Relaxed structures: Hf3NbAl2

In Hf3NbAl2, one Hf atom in 18 (11-fold site) was replaced by V, Zr or W. All runs used one cell of 36 atoms, in which the atoms and the lattice relaxed.

Hf3NbAl2 (P-3m1), relaxed in PBEsol:
{"group": "P-3m1", "cell": {"a": 4.764, "c": 5.686}, "sites": [["Al", "2d", "1/3", "2/3", 0.7681], ["Hf", "1a", 0, 0, 0], ["Hf", "2d", "1/3", "2/3", 0.2785], ["Nb", "1b", 0, 0, 0.5]]}

V substituting for Hf (11-fold site) in Hf3NbAl2 (P-3m1), 1 in 18, relaxed in r2SCAN:
{"group": "P31m", "cell": {"a": 8.251, "c": 11.504}, "sites": [["Al", "1a", 0, 0, 0.381], ["Al", "1a", 0, 0, 0.8965], ["Al", "2b", "1/3", "2/3", 0.3862], ["Al", "2b", "1/3", "2/3", 0.8863], ["Al", "3c", 0, 0.3194, 0.1138], ["Al", "3c", 0, 0.3333, 0.6126], ["Hf", "1a", 0, 0, 0.6457], ["Hf", "2b", "1/3", "2/3", 0.1419], ["Hf", "2b", "1/3", "2/3", 0.643], ["Hf", "3c", 0, 0.3342, 0.8562], ["Hf", "3c", 0, 0.3345, 0.3562], ["Hf", "3c", 0, 0.667, 0.0013], ["Hf", "3c", 0, 0.6686, 0.4991], ["Nb", "3c", 0, 0.6674, 0.7508], ["Nb", "3c", 0, 0.6776, 0.2471], ["V", "1a", 0, 0, 0.1507]]}

V substituting for Hf (11-fold site) in Hf3NbAl2 (P-3m1), 1 in 18, relaxed in PBEsol:
{"group": "P31m", "cell": {"a": 8.209, "c": 11.354}, "sites": [["Al", "1a", 0, 0, 0.378], ["Al", "1a", 0, 0, 0.8938], ["Al", "2b", "1/3", "2/3", 0.3842], ["Al", "2b", "1/3", "2/3", 0.8844], ["Al", "3c", 0, 0.3202, 0.1159], ["Al", "3c", 0, 0.3335, 0.6149], ["Hf", "1a", 0, 0, 0.6424], ["Hf", "2b", "1/3", "2/3", 0.1391], ["Hf", "2b", "1/3", "2/3", 0.6398], ["Hf", "3c", 0, 0.334, 0.8597], ["Hf", "3c", 0, 0.3344, 0.3595], ["Hf", "3c", 0, 0.6676, 0.0015], ["Hf", "3c", 0, 0.6685, 0.4991], ["Nb", "3c", 0, 0.6673, 0.751], ["Nb", "3c", 0, 0.6761, 0.2472], ["V", "1a", 0, 0, 0.1448]]}

Zr substituting for Hf (11-fold site) in Hf3NbAl2 (P-3m1), 1 in 18, relaxed in r2SCAN:
{"group": "P31m", "cell": {"a": 8.313, "c": 11.476}, "sites": [["Al", "1a", 0, 0, 0.3846], ["Al", "1a", 0, 0, 0.8834], ["Al", "2b", "1/3", "2/3", 0.3845], ["Al", "2b", "1/3", "2/3", 0.8843], ["Al", "3c", 0, 0.3334, 0.6158], ["Al", "3c", 0, 0.3347, 0.1156], ["Hf", "1a", 0, 0, 0.6397], ["Hf", "2b", "1/3", "2/3", 0.1401], ["Hf", "2b", "1/3", "2/3", 0.6399], ["Hf", "3c", 0, 0.3331, 0.8602], ["Hf", "3c", 0, 0.3336, 0.3602], ["Hf", "3c", 0, 0.6659, 0.9995], ["Hf", "3c", 0, 0.6667, 0.5001], ["Nb", "3c", 0, 0.6655, 0.2505], ["Nb", "3c", 0, 0.6665, 0.7499], ["Zr", "1a", 0, 0, 0.1394]]}

Zr substituting for Hf (11-fold site) in Hf3NbAl2 (P-3m1), 1 in 18, relaxed in PBEsol:
{"group": "P31m", "cell": {"a": 8.257, "c": 11.372}, "sites": [["Al", "1a", 0, 0, 0.3841], ["Al", "1a", 0, 0, 0.8832], ["Al", "2b", "1/3", "2/3", 0.3838], ["Al", "2b", "1/3", "2/3", 0.8836], ["Al", "3c", 0, 0.3333, 0.6163], ["Al", "3c", 0, 0.3342, 0.1162], ["Hf", "1a", 0, 0, 0.6388], ["Hf", "2b", "1/3", "2/3", 0.1389], ["Hf", "2b", "1/3", "2/3", 0.6388], ["Hf", "3c", 0, 0.3331, 0.8612], ["Hf", "3c", 0, 0.3335, 0.3612], ["Hf", "3c", 0, 0.6658, 0.9995], ["Hf", "3c", 0, 0.6665, 0.5001], ["Nb", "3c", 0, 0.6655, 0.2504], ["Nb", "3c", 0, 0.6665, 0.7499], ["Zr", "1a", 0, 0, 0.1386]]}

W substituting for Hf (11-fold site) in Hf3NbAl2 (P-3m1), 1 in 18, relaxed in r2SCAN (doubtful):
{"group": "P31m", "cell": {"a": 8.233, "c": 11.6}, "sites": [["Al", "1a", 0, 0, 0.3882], ["Al", "1a", 0, 0, 0.9013], ["Al", "2b", "1/3", "2/3", 0.3905], ["Al", "2b", "1/3", "2/3", 0.8903], ["Al", "3c", 0, 0.3209, 0.1096], ["Al", "3c", 0, 0.3329, 0.6083], ["Hf", "1a", 0, 0, 0.6519], ["Hf", "2b", "1/3", "2/3", 0.147], ["Hf", "2b", "1/3", "2/3", 0.6484], ["Hf", "3c", 0, 0.3341, 0.3507], ["Hf", "3c", 0, 0.3345, 0.8504], ["Hf", "3c", 0, 0.6662, 0.0011], ["Hf", "3c", 0, 0.6677, 0.4996], ["Nb", "3c", 0, 0.6672, 0.7505], ["Nb", "3c", 0, 0.6793, 0.2465], ["W", "1a", 0, 0, 0.1564]]}

W substituting for Hf (11-fold site) in Hf3NbAl2 (P-3m1), 1 in 18, relaxed in PBEsol:
{"group": "P31m", "cell": {"a": 8.192, "c": 11.447}, "sites": [["Al", "1a", 0, 0, 0.3867], ["Al", "1a", 0, 0, 0.8993], ["Al", "2b", "1/3", "2/3", 0.3888], ["Al", "2b", "1/3", "2/3", 0.8888], ["Al", "3c", 0, 0.3221, 0.111], ["Al", "3c", 0, 0.3332, 0.6099], ["Hf", "1a", 0, 0, 0.6489], ["Hf", "2b", "1/3", "2/3", 0.1443], ["Hf", "2b", "1/3", "2/3", 0.6458], ["Hf", "3c", 0, 0.3339, 0.3533], ["Hf", "3c", 0, 0.3345, 0.8531], ["Hf", "3c", 0, 0.6666, 0.0012], ["Hf", "3c", 0, 0.6677, 0.4995], ["Nb", "3c", 0, 0.6676, 0.7508], ["Nb", "3c", 0, 0.6787, 0.2466], ["W", "1a", 0, 0, 0.1535]]}
